Relaxed structures from a DFT study of Mo(110) under a methylated silica monolayer that faces it with 2 methyl groups and 2 hydroxyl groups per Si8O12 cell

They can include metastable forms and reference structures, such as a clean host or a free molecule. Learned potentials proposed many of the starting structures, and made any amorphous part.

A slab (C6H20Mo48O14Si8), relaxed in r2SCAN+rVV10 with the first 24 atoms held:
96
Lattice="5.4447 7.7 0 -7.2596 5.1333 0 0 0 30" pbc="T T F"
Mo 0 0 7.5
Mo -3.63 2.567 7.5
Mo -0.907 2.567 7.5
Mo 1.815 2.567 7.5
Mo -4.537 5.133 7.5
Mo -1.815 5.133 7.5
Mo 0.907 5.133 7.5
Mo 3.63 5.133 7.5
Mo -2.722 7.7 7.5
Mo 0 7.7 7.5
Mo 2.722 7.7 7.5
Mo -0.907 10.267 7.5
Mo -1.815 1.283 9.723
Mo 0.907 1.283 9.723
Mo -5.445 3.85 9.723
Mo -2.722 3.85 9.723
Mo 0 3.85 9.723
Mo 2.722 3.85 9.723
Mo -3.63 6.417 9.723
Mo -0.907 6.417 9.723
Mo 1.815 6.417 9.723
Mo 4.537 6.417 9.723
Mo -1.815 8.983 9.723
Mo 0.907 8.983 9.723
Mo -0.003 0.001 11.942
Mo 1.81 2.566 11.949
Mo -1.817 5.137 11.946
Mo -3.623 2.566 11.955
Mo -0.902 2.564 11.962
Mo -4.535 5.138 11.956
Mo 0.918 5.127 11.966
Mo 3.631 5.135 11.956
Mo -2.738 7.704 11.959
Mo 0.003 7.693 11.957
Mo 2.713 7.709 11.968
Mo -0.893 10.256 11.963
Mo -5.442 3.854 14.02
Mo 0.01 3.86 14.04
Mo -3.615 6.425 14.041
Mo -1.831 8.999 14.039
Mo -2.727 3.853 14.139
Mo -0.917 6.415 14.105
Mo 1.803 6.442 14.068
Mo 3.625 8.966 14.057
Mo -2.7 11.55 14.107
Mo 0.891 1.286 14.158
Mo 2.717 3.859 14.191
Mo 0.931 8.949 14.214
H -3.51 9.89 16.18
H -0.476 9.902 16.203
H -6.158 5.426 16.285
O 2.936 4.295 16.531
O 0.302 9.344 16.467
H 0.687 2.04 16.566
H -3.437 3.62 16.615
H -1.664 3.868 16.605
C -6.09 6.28 16.993
H -2.352 2.334 17.188
C -2.502 3.415 17.161
H -5.035 6.494 17.17
O -1.087 7.551 17.916
Si 0.19 8.537 17.896
O 1.572 7.736 18.061
Si 2.756 4.268 18.155
O 4.202 7.967 18.177
Si 0.311 0.604 18.521
O 1.217 3.899 18.457
O -2.876 5.793 18.599
Si -2.556 4.217 18.81
O 3.098 5.695 18.818
O -3.506 8.319 18.813
Si 2.903 7.304 18.889
Si -2.294 7.253 18.976
O -6.212 4.424 19.119
O -0.068 9.588 19.094
O -1.152 4.01 19.607
O 0.304 1.759 19.677
Si 0.339 3.385 19.735
O -3.724 3.649 19.789
Si 0.137 11.005 19.859
C 2.758 7.848 20.645
C -1.702 7.266 20.724
H 2.73 8.939 20.701
H -0.873 6.566 20.847
H -1.369 8.255 21.036
H 1.846 7.463 21.107
H 3.611 7.504 21.235
C 1.093 3.923 21.326
H 2.105 3.523 21.425
H 1.158 5.011 21.384
H -2.504 6.943 21.393
C -0.378 10.852 21.619
H -1.439 10.601 21.694
H -5.666 4.099 22.139
H 0.195 10.082 22.138
H 0.505 3.574 22.177

A slab (C6H20Mo48O14Si8), relaxed in r2SCAN+rVV10 with the first 24 atoms held:
96
Lattice="5.4447 7.7 0 -7.2596 5.1333 0 0 0 30" pbc="T T F"
Mo 0 0 7.5
Mo -3.63 2.567 7.5
Mo -0.907 2.567 7.5
Mo 1.815 2.567 7.5
Mo -4.537 5.133 7.5
Mo -1.815 5.133 7.5
Mo 0.907 5.133 7.5
Mo 3.63 5.133 7.5
Mo -2.722 7.7 7.5
Mo 0 7.7 7.5
Mo 2.722 7.7 7.5
Mo -0.907 10.267 7.5
Mo -1.815 1.283 9.723
Mo 0.907 1.283 9.723
Mo -5.445 3.85 9.723
Mo -2.722 3.85 9.723
Mo 0 3.85 9.723
Mo 2.722 3.85 9.723
Mo -3.63 6.417 9.723
Mo -0.907 6.417 9.723
Mo 1.815 6.417 9.723
Mo 4.537 6.417 9.723
Mo -1.815 8.983 9.723
Mo 0.907 8.983 9.723
Mo 1.817 2.571 11.95
Mo -1.819 5.134 11.946
Mo 3.628 5.135 11.939
Mo -3.624 2.57 11.957
Mo -0.898 2.558 11.966
Mo -4.549 5.146 11.961
Mo 0.91 5.13 11.961
Mo -2.725 7.695 11.951
Mo 0.003 7.694 11.956
Mo 2.711 7.708 11.969
Mo 5.443 7.697 11.956
Mo -0.892 10.258 11.964
Mo -0.004 3.841 14.037
Mo -3.641 6.402 14.043
Mo -1.819 8.978 14.015
Mo -2.729 3.855 14.103
Mo 2.724 3.873 14.148
Mo -0.918 6.409 14.139
Mo 1.827 6.424 14.056
Mo 3.6 8.983 14.065
Mo -2.716 11.536 14.103
Mo -0.02 11.562 14.051
Mo 0.914 1.292 14.2
Mo 0.942 8.957 14.217
H -7.064 5.348 16.239
H -0.41 9.853 16.17
H -3.394 9.264 16.342
O 0.489 1.124 16.513
O 0.313 9.247 16.49
H 2.087 3.979 16.6
H -0.625 5.327 16.589
H -1.204 7.024 16.576
C -4.181 8.967 17.06
C -0.639 6.273 17.154
H 0.389 6.622 17.261
H -4.056 7.908 17.297
Si 0.852 9.582 18.003
Si 0.56 1.381 18.128
O -4.793 3.464 18.206
O 3.047 6.455 18.19
O 2.361 9.03 18.15
O 0.405 2.961 18.423
O -2.792 5.037 18.476
Si 3.254 4.882 18.558
O -5.277 6.011 18.707
Si -1.467 5.921 18.756
O -0.634 0.579 18.855
Si 3.235 7.889 18.933
Si -4.283 4.763 19.029
O -0.041 8.844 19.131
O -2.524 9.823 19.213
O -2.009 7.228 19.571
O 2.148 4.487 19.693
O -0.442 5.105 19.728
Si 0.637 3.891 19.754
Si -1.494 8.742 19.858
C 2.728 7.769 20.703
H 1.714 7.371 20.777
C -4.286 4.471 20.851
H -3.726 3.571 21.114
H -5.307 4.36 21.224
H 3.396 7.096 21.245
H 2.749 8.742 21.199
H 1.148 2.092 21.34
C 0.433 2.916 21.303
H -0.572 2.495 21.373
H -3.827 5.315 21.372
C -1.334 9.026 21.668
H -0.986 10.037 21.885
H -0.627 8.321 22.11
H 0.597 3.547 22.179
H -2.3 8.89 22.158

A slab (C6H20Mo48O14Si8), relaxed in r2SCAN+rVV10 with the first 24 atoms held:
96
Lattice="5.4447 7.7 0 -7.2596 5.1333 0 0 0 30" pbc="T T F"
Mo 0 0 7.5
Mo -3.63 2.567 7.5
Mo -0.907 2.567 7.5
Mo 1.815 2.567 7.5
Mo -4.537 5.133 7.5
Mo -1.815 5.133 7.5
Mo 0.907 5.133 7.5
Mo 3.63 5.133 7.5
Mo -2.722 7.7 7.5
Mo 0 7.7 7.5
Mo 2.722 7.7 7.5
Mo -0.907 10.267 7.5
Mo -1.815 1.283 9.723
Mo 0.907 1.283 9.723
Mo -5.445 3.85 9.723
Mo -2.722 3.85 9.723
Mo 0 3.85 9.723
Mo 2.722 3.85 9.723
Mo -3.63 6.417 9.723
Mo -0.907 6.417 9.723
Mo 1.815 6.417 9.723
Mo 4.537 6.417 9.723
Mo -1.815 8.983 9.723
Mo 0.907 8.983 9.723
Mo -0.903 2.565 11.946
Mo -4.537 5.128 11.949
Mo -0.905 10.264 11.941
Mo -3.633 2.571 11.962
Mo -7.255 5.137 11.955
Mo -1.824 5.141 11.966
Mo 0.9 5.133 11.957
Mo 3.615 5.143 11.963
Mo -5.436 7.686 11.959
Mo -2.721 7.702 11.955
Mo 0.012 7.694 11.968
Mo 2.72 7.706 11.955
Mo 0.91 1.3 14.041
Mo -2.716 3.862 14.04
Mo 4.54 6.42 14.02
Mo -4.517 8.973 14.039
Mo -1.811 1.28 14.139
Mo 0.002 3.84 14.105
Mo -0.879 6.414 14.068
Mo -1.822 9.005 14.106
Mo 0.894 8.973 14.057
Mo -3.619 6.414 14.19
Mo 1.774 6.428 14.214
Mo 0.008 11.535 14.158
H 3.146 5.419 16.199
H -3.114 7.685 16.177
H -0.996 11.406 16.28
O 2.361 5.968 16.464
O -3.277 6.764 16.529
H -2.157 2.282 16.609
H -4.653 3.893 16.561
H 3.656 8.23 16.617
C -5.656 4.052 16.988
H -5.803 5.118 17.166
H 2.079 8.815 17.192
C 3.147 9.04 17.164
O 1.137 4.06 17.912
Si 1.637 5.593 17.892
O 0.417 6.626 18.054
Si -3.244 6.587 18.153
O -0.239 9.184 18.171
O -3.076 5.013 18.458
Si -0.439 10.761 18.515
O 0.069 1.79 18.593
Si -1.521 1.562 18.812
O -4.599 7.165 18.809
O -2.013 7.388 18.816
Si -0.432 7.739 18.883
Si 1.254 2.822 18.971
O 2.71 5.708 19.092
O -1.924 11.019 19.11
O -2.186 2.816 19.608
O -4.794 3.439 19.672
Si -3.272 4.013 19.734
O 3.786 7.974 19.795
Si 3.983 6.365 19.857
C 0.134 7.783 20.638
C 1.069 3.384 20.719
H 1.173 8.119 20.691
H 0.138 3.943 20.841
H 1.896 4.019 21.035
H 0.076 6.795 21.1
H -0.472 8.472 21.229
C -3.021 4.901 21.328
H 1.021 2.52 21.387
H -2.017 5.325 21.39
H -3.737 5.72 21.427
C 4.014 5.818 21.613
H -3.13 9.867 21.681
H 3.098 6.099 22.136
H -2.404 11.411 22.135
H -3.157 4.226 22.176

A slab (C6H20Mo48O14Si8), relaxed in r2SCAN+rVV10 with the first 24 atoms held:
96
Lattice="5.4447 7.7 0 -7.2596 5.1333 0 0 0 30" pbc="T T F"
Mo 0 0 7.5
Mo -3.63 2.567 7.5
Mo -0.907 2.567 7.5
Mo 1.815 2.567 7.5
Mo -4.537 5.133 7.5
Mo -1.815 5.133 7.5
Mo 0.907 5.133 7.5
Mo 3.63 5.133 7.5
Mo -2.722 7.7 7.5
Mo 0 7.7 7.5
Mo 2.722 7.7 7.5
Mo -0.907 10.267 7.5
Mo -1.815 1.283 9.723
Mo 0.907 1.283 9.723
Mo -5.445 3.85 9.723
Mo -2.722 3.85 9.723
Mo 0 3.85 9.723
Mo 2.722 3.85 9.723
Mo -3.63 6.417 9.723
Mo -0.907 6.417 9.723
Mo 1.815 6.417 9.723
Mo 4.537 6.417 9.723
Mo -1.815 8.983 9.723
Mo 0.907 8.983 9.723
Mo -1.815 5.127 11.949
Mo 3.628 5.132 11.935
Mo -5.439 7.703 11.946
Mo -3.63 2.572 11.958
Mo -0.891 2.558 11.96
Mo -4.553 5.143 11.967
Mo 0.9 5.134 11.955
Mo -2.715 7.693 11.956
Mo -0.002 7.701 11.961
Mo 2.709 7.709 11.964
Mo -0.898 10.26 11.97
Mo -1.816 12.83 11.958
Mo 0.004 3.837 14.042
Mo -3.649 6.411 14.037
Mo 1.828 6.402 14.038
Mo -1.806 8.988 14.047
Mo 3.634 8.972 14.043
Mo -2.721 3.845 14.093
Mo 2.732 3.865 14.1
Mo 4.521 6.417 14.103
Mo -0.012 11.544 14.071
Mo -6.335 6.42 14.222
Mo -0.912 6.401 14.169
Mo 0.895 9.01 14.206
H 2.085 8.102 16.313
H 0.075 0.342 16.361
H -0.445 5.539 16.427
O 0.618 1.142 16.541
H -1.927 6.561 16.516
O 1.37 8.72 16.598
H -2.394 9.322 16.73
H -4.166 9.407 16.701
H -0.317 7.276 16.851
C -0.932 6.382 16.951
C -3.301 9.102 17.307
H -3.363 8.029 17.489
O -4.125 3.294 17.949
Si -6.124 6.515 18.08
Si 1.571 9.408 18.075
O -4.648 5.881 18.286
O 1.156 2.967 18.36
O 3.792 6.512 18.551
O 3.064 9.062 18.597
Si -1.103 5.923 18.718
Si -3.88 4.585 18.913
O -2.281 4.835 18.94
Si -3.296 10.056 18.871
O 0.112 0.665 19.109
O 0.506 8.804 19.127
O 0.3 5.313 19.264
Si 4 7.932 19.31
Si 1.19 4.005 19.625
O -1.51 7.22 19.619
O -1.897 9.843 19.691
O 2.731 4.476 19.845
Si -0.842 8.646 20.022
H -5.54 4.035 20.642
C -4.473 4.264 20.629
H -0.519 3.022 21.057
H -3.929 3.425 21.072
C 3.608 7.777 21.101
C 0.549 3.225 21.166
H 2.588 7.404 21.219
H -4.3 5.141 21.258
H 1.052 2.283 21.394
H 4.282 7.063 21.581
H 3.689 8.729 21.629
C -0.445 8.655 21.818
H 0.68 3.899 22.015
H 0.258 7.856 22.062
H -0.013 9.602 22.142
H -1.356 8.485 22.396

A slab (C6H20Mo48O14Si8), relaxed in r2SCAN+rVV10 with the first 24 atoms held:
96
Lattice="5.4447 7.7 0 -7.2596 5.1333 0 0 0 30" pbc="T T F"
Mo 0 0 7.5
Mo -3.63 2.567 7.5
Mo -0.907 2.567 7.5
Mo 1.815 2.567 7.5
Mo -4.537 5.133 7.5
Mo -1.815 5.133 7.5
Mo 0.907 5.133 7.5
Mo 3.63 5.133 7.5
Mo -2.722 7.7 7.5
Mo 0 7.7 7.5
Mo 2.722 7.7 7.5
Mo -0.907 10.267 7.5
Mo -1.815 1.283 9.723
Mo 0.907 1.283 9.723
Mo -5.445 3.85 9.723
Mo -2.722 3.85 9.723
Mo 0 3.85 9.723
Mo 2.722 3.85 9.723
Mo -3.63 6.417 9.723
Mo -0.907 6.417 9.723
Mo 1.815 6.417 9.723
Mo 4.537 6.417 9.723
Mo -1.815 8.983 9.723
Mo 0.907 8.983 9.723
Mo -0.908 2.569 11.935
Mo 0.906 5.128 11.946
Mo -2.716 7.703 11.949
Mo -3.643 2.577 11.964
Mo -7.25 5.127 11.969
Mo -4.539 5.136 11.961
Mo -1.818 5.141 11.955
Mo 3.615 5.146 11.967
Mo -5.436 7.696 11.956
Mo 0.014 7.688 11.96
Mo 2.725 7.703 11.958
Mo -0.913 10.266 11.957
Mo -2.705 3.844 14.038
Mo 2.721 3.873 14.037
Mo -6.354 6.409 14.046
Mo -0.894 6.419 14.041
Mo 0.918 8.987 14.042
Mo -1.821 1.3 14.103
Mo -0.011 3.837 14.102
Mo 4.538 6.432 14.071
Mo -1.81 8.985 14.092
Mo -3.616 6.429 14.167
Mo 1.819 6.402 14.222
Mo -0.03 11.556 14.206
H -4.236 3.05 16.314
H -2.63 6.339 16.432
H 2.379 7.558 16.358
O 1.833 6.759 16.538
H -4.134 7.327 16.518
O 0.39 11.227 16.594
H 0.354 1.772 16.71
H -0.301 3.422 16.703
H -4.194 5.566 16.853
C -3.596 6.472 16.954
C 0.272 2.695 17.297
H 1.267 3.1 17.479
O -1.779 10.525 17.942
Si 1.779 6.203 18.081
Si -0.2 10.815 18.069
O 2.866 5.021 18.29
O 0.29 5.661 18.368
O -2.178 1.999 18.545
O 0.621 9.522 18.595
Si -3.242 6.801 18.722
Si -0.621 2.363 18.862
O -2.615 8.276 18.944
Si -2.913 9.867 18.912
O -5.43 4.323 19.117
O 2.119 7.411 19.103
O -2.202 5.689 19.29
Si 2.001 9.022 19.306
Si -0.67 5.278 19.637
O -4.611 6.754 19.607
O 0.047 1.11 19.672
O -0.605 3.667 19.846
Si -5.733 5.649 20.009
H 4.314 6.488 20.635
C -2.802 10.539 20.625
H -0.299 7.208 21.078
C 2.015 9.446 21.097
H -1.828 10.311 21.065
H -3.421 2.833 21.211
C -0.135 6.132 21.178
H -3.567 10.085 21.259
H 0.922 5.97 21.398
H 1.146 9.052 21.625
H 2.915 9.054 21.578
C -5.613 5.28 21.808
H -0.722 5.78 22.03
H -6.366 4.563 22.135
H -4.628 4.879 22.055
H -5.752 6.2 22.379

A slab (C6H20O14Si8), relaxed in r2SCAN+rVV10 with the first 48 atoms held:
48
Lattice="5.4447 7.7 0 -7.2596 5.1333 0 0 0 30" pbc="T T F"
Si -1.753 11.197 18.186
H -1.665 10.978 15.743
H -1.597 2.99 15.982
H 4.982 7.431 16.228
H -5.991 4.514 16.324
H -2.074 4.626 16.455
C -1.543 11.79 16.462
C -1.459 3.769 16.735
H -0.418 4.091 16.719
O -0.465 6.67 17.529
H -1.375 7.007 17.507
H -3.177 8.54 17.461
O -3.221 7.61 17.715
O -3.513 2.701 18.328
Si -1.938 3.104 18.373
O -3.254 10.568 18.37
O -0.685 10.018 18.535
O -5.625 6.826 18.627
O -1.036 1.789 18.722
O 1.422 5.553 18.962
Si 0.292 6.719 18.955
Si -4.149 7.342 19.041
O 1.037 8.126 19.228
Si 0.763 9.725 19.226
O -1.569 12.393 19.274
Si 0.296 1.179 19.419
Si 2.895 5.189 19.549
O -1.744 4.147 19.612
O -3.417 6.2 19.917
O -4.311 8.722 19.877
O -0.774 6.516 20.17
Si -2.028 5.512 20.436
H 3.158 7.215 20.879
H -4.862 3.735 20.974
C 0.778 10.361 20.957
C 3.245 6.146 21.081
C 0.383 1.639 21.201
H 0.413 2.726 21.306
H 1.743 10.175 21.434
H -3.011 11.081 21.46
H 0.006 9.865 21.55
H -0.487 1.268 21.747
H -5.98 6.363 21.673
H 2.523 5.888 21.859
C -2.156 5.195 22.242
H -3.032 4.596 22.49
H -1.271 4.67 22.606
H -2.228 6.142 22.782

A slab (C6H20O14Si8), relaxed in r2SCAN+rVV10 with the first 48 atoms held:
48
Lattice="5.4447 7.7 0 -7.2596 5.1333 0 0 0 30" pbc="T T F"
Si -0.289 4.388 18.771
H -3.02 7.862 15.981
H 0.053 3.863 16.393
H -0.482 5.535 16.613
H -4.686 7.799 16.562
H -3.621 6.421 16.82
C -3.658 7.512 16.794
C 0.155 4.748 17.025
H 1.191 5.09 16.958
H -2.346 2.382 17.229
H 0.751 10.751 17.204
O 2.425 9.394 17.256
O -5.22 3.848 17.352
O -3.207 9.856 18.317
Si -3.107 8.231 18.391
O 3.622 7.327 18.514
O 1.008 7.755 18.633
Si 2.458 8.442 18.585
O -1.589 7.752 18.705
O -1.843 3.879 18.85
Si -5.518 4.314 18.87
O -5.73 5.918 18.859
Si 4.248 6.022 19.273
O 0.657 3.227 19.392
Si -0.27 7.332 19.542
O -1.415 11.36 19.497
O -0.184 5.712 19.716
O -4.032 7.752 19.653
Si -5.552 7.207 19.838
O -4.298 3.882 19.856
O 2.667 9.376 19.907
Si -2.794 3.306 20.057
H 2.362 5.571 20.775
C 3.424 5.793 20.907
H -0.28 9.218 21.095
C -0.246 8.131 21.199
H 3.513 6.696 21.517
H -3.388 10.096 21.457
C -5.844 6.751 21.598
H 0.401 1.233 21.731
C -2.183 3.776 21.725
H -1.112 7.818 21.787
H 0.657 7.869 21.754
H -1.155 3.441 21.878
H -2.205 4.86 21.85
H -5.148 5.973 21.917
H 1.542 2.479 22.257
H -2.807 3.327 22.501

A slab (C6H20O14Si8), relaxed in r2SCAN+rVV10 with the first 48 atoms held:
48
Lattice="5.4447 7.7 0 -7.2596 5.1333 0 0 0 30" pbc="T T F"
Si 1.349 2.469 18.697
H -1.132 6.398 15.819
H 1.124 1.692 16.39
H -2.786 6.648 16.385
H -2.036 5.059 16.539
H -4.922 8.115 16.512
H 0.621 3.383 16.555
C -1.848 6.133 16.599
C 1.362 2.644 16.869
H 3.896 8.299 17.095
O 4.545 7.599 17.231
H 1.189 8.843 17.53
O 1.951 9.354 17.823
Si -1.21 6.576 18.264
O 2.76 6.064 18.44
O -0.933 8.187 18.359
O 0.167 5.761 18.535
Si 4.252 6.676 18.53
O -1.891 10.64 18.54
O -3.635 4.089 18.891
O -0.159 2.178 19.222
O -4.918 6.406 19.176
Si 1.732 10.205 19.203
Si 1.55 5.455 19.334
O 1.811 3.852 19.432
O -2.278 6.243 19.445
Si -1.195 9.438 19.384
Si -3.693 5.495 19.719
O 4.34 7.526 19.92
O 0.292 9.895 19.872
O -2.558 2.065 20.247
Si -1.067 1.406 20.319
H -3.211 8.74 20.603
C -2.194 9.028 20.873
C 1.488 6.187 21.024
H 1.382 7.274 20.974
H -1.744 8.213 21.442
C -3.884 5.188 21.525
H -2.244 9.91 21.516
H 0.637 5.788 21.58
H 2.398 5.967 21.586
H -4.8 4.628 21.728
H -3.046 4.602 21.908
C -0.426 1.583 22.033
H 0.582 1.173 22.114
H -3.926 6.128 22.08
H -0.388 2.634 22.326
H -1.064 1.056 22.745

A slab (C6H20O14Si8), relaxed in r2SCAN+rVV10 with the first 48 atoms held:
48
Lattice="5.4447 7.7 0 -7.2596 5.1333 0 0 0 30" pbc="T T F"
Si -1.546 1.635 18.267
H -1.808 1.568 15.837
H -1.257 11.244 15.999
H -4.954 3.709 16.202
H -2.429 7.756 16.352
H 3.925 7.648 16.485
H 2.335 8.387 16.65
H -6.025 5.029 16.684
C 3.408 8.592 16.663
C -0.477 11.643 16.651
H 2.595 4.583 16.939
O -3.233 7.828 16.87
O 1.978 5.314 17.067
O -3.226 5.469 18.175
O -0.45 9.305 18.243
O 0.054 1.971 18.273
Si -3.287 7.08 18.321
Si -0.603 10.927 18.34
O -2.423 2.975 18.538
O 0.401 6.83 18.469
Si 1.443 5.597 18.572
O -4.682 7.576 18.95
O -2.027 11.32 19.016
Si -3.284 4.185 19.19
O 0.691 4.313 19.214
Si -0.491 7.985 19.194
Si 1.025 2.725 19.339
O -4.854 3.763 19.318
O -2.052 7.517 19.275
O 3.664 8.31 19.519
O 2.663 5.909 19.586
Si 4.001 6.763 19.906
H -1.575 4.857 20.803
H 1.192 8.633 20.836
C -2.636 4.605 20.862
C 0.144 8.327 20.887
C 0.758 2.164 21.072
H -6.205 6.252 21.176
H -3.164 5.456 21.296
H -0.286 2.253 21.378
H -0.421 9.129 21.368
H -2.751 3.755 21.538
H 0.079 7.438 21.518
C 4.369 6.594 21.701
H 1.37 2.758 21.755
H -2.888 10.67 21.975
H -1.92 12.146 21.967
H 3.607 7.092 22.304
